Relaxed surfaces of Nd2NiRhC4 (Pmm2)

Miller indices refer to the conventional cell with roughly a = 3.8 Å, b = 4.6 Å, c = 6.3 Å. A slab's termination, or an adsorbate's site, needn't be the most stable one. Unless it was free, the lattice is the bulk crystal's, which may come from another functional.

A (100) slab (16 C, 8 Nd, 4 Ni and 4 Rh atoms), relaxed in RPBE:
32
Lattice="6.4282 0 0 0 9.3099 0 0 0 23.1509" pbc="T T F"
Nd 6.355 0.124 8.042
Nd 3.211 6.843 8.021
Rh 0.706 7.01 9.539
C 2.076 8.639 9.451
Ni 3.963 0.006 9.562
C 2.038 0.673 9.587
C 5.119 7.678 9.564
C 5.065 1.665 9.697
Rh 0.727 2.287 9.728
C 2.006 5.308 9.676
C 5.077 6.298 9.709
C 5.105 3.009 9.828
C 2.026 3.981 9.799
Ni 3.953 4.657 9.795
Nd 6.372 4.693 11.433
Nd 3.147 2.298 11.473
Nd 6.372 0.038 11.718
Nd 3.147 6.953 11.678
C 5.105 7.664 13.323
Ni 3.953 0.002 13.356
C 5.077 1.643 13.442
Rh 0.727 6.942 13.423
C 2.026 8.636 13.352
C 2.006 0.653 13.475
C 5.065 6.32 13.454
Rh 0.706 2.355 13.611
C 5.119 3.023 13.587
Ni 3.963 4.661 13.589
C 2.038 5.328 13.564
C 2.076 3.984 13.7
Nd 3.211 2.188 15.13
Nd 6.355 4.779 15.109

A (100) slab with C added as an adsorbate (17 C, 8 Nd, 4 Ni and 4 Rh atoms), relaxed in RPBE with the first 18 atoms held:
33
Lattice="6.4282 0 0 0 9.3099 0 0 0 23.1509" pbc="T T F"
Nd 6.355 0.124 6.792
Nd 3.211 6.843 6.771
C 2.076 8.639 8.201
Ni 3.963 0.006 8.312
C 2.038 0.673 8.337
Rh 0.706 7.01 8.289
C 5.119 7.678 8.314
C 5.065 1.665 8.447
C 2.006 5.308 8.426
Rh 0.727 2.287 8.478
C 2.026 3.981 8.549
Ni 3.953 4.657 8.545
C 5.077 6.298 8.459
C 5.105 3.009 8.578
Nd 3.147 2.298 10.223
Nd 6.372 4.693 10.183
Nd 3.147 6.953 10.428
Nd 6.372 0.038 10.468
Ni 3.938 0.017 12.069
Rh 0.738 6.975 12.148
C 5.11 7.673 12.053
C 2.029 8.649 12.096
C 1.988 0.662 12.235
C 5.062 1.665 12.207
C 5.1 6.333 12.193
Rh 0.672 2.351 12.271
C 5.106 3.045 12.265
C 2.111 3.958 12.339
Ni 4.023 4.674 12.299
C 2.136 5.432 12.519
C 2.548 4.674 13.734
Nd 3.142 2.313 13.894
Nd 0.009 4.774 13.869

A (100) slab with C added as an adsorbate (17 C, 8 Nd, 4 Ni and 4 Rh atoms), relaxed in RPBE with the first 18 atoms held:
33
Lattice="6.4282 0 0 0 9.3099 0 0 0 23.1509" pbc="T T F"
Nd 6.355 0.124 6.792
Nd 3.211 6.843 6.771
C 2.076 8.639 8.201
Ni 3.963 0.006 8.312
C 2.038 0.673 8.337
Rh 0.706 7.01 8.289
C 5.119 7.678 8.314
C 5.065 1.665 8.447
C 2.006 5.308 8.426
Rh 0.727 2.287 8.478
C 2.026 3.981 8.549
Ni 3.953 4.657 8.545
C 5.077 6.298 8.459
C 5.105 3.009 8.578
Nd 3.147 2.298 10.223
Nd 6.372 4.693 10.183
Nd 3.147 6.953 10.428
Nd 6.372 0.038 10.468
Rh 0.686 6.961 12.128
C 5.094 7.67 12.089
C 2.012 8.631 12.055
Ni 3.921 9.304 12.115
C 1.997 0.645 12.237
C 5.026 6.328 12.242
Rh 0.739 2.327 12.329
C 5.111 3.095 12.318
Ni 3.878 4.696 12.288
C 1.967 5.33 12.269
C 5.127 1.579 12.423
C 2.02 3.976 12.357
C 5.535 2.329 13.668
Nd 3.137 2.225 13.945
Nd 6.286 4.71 13.876
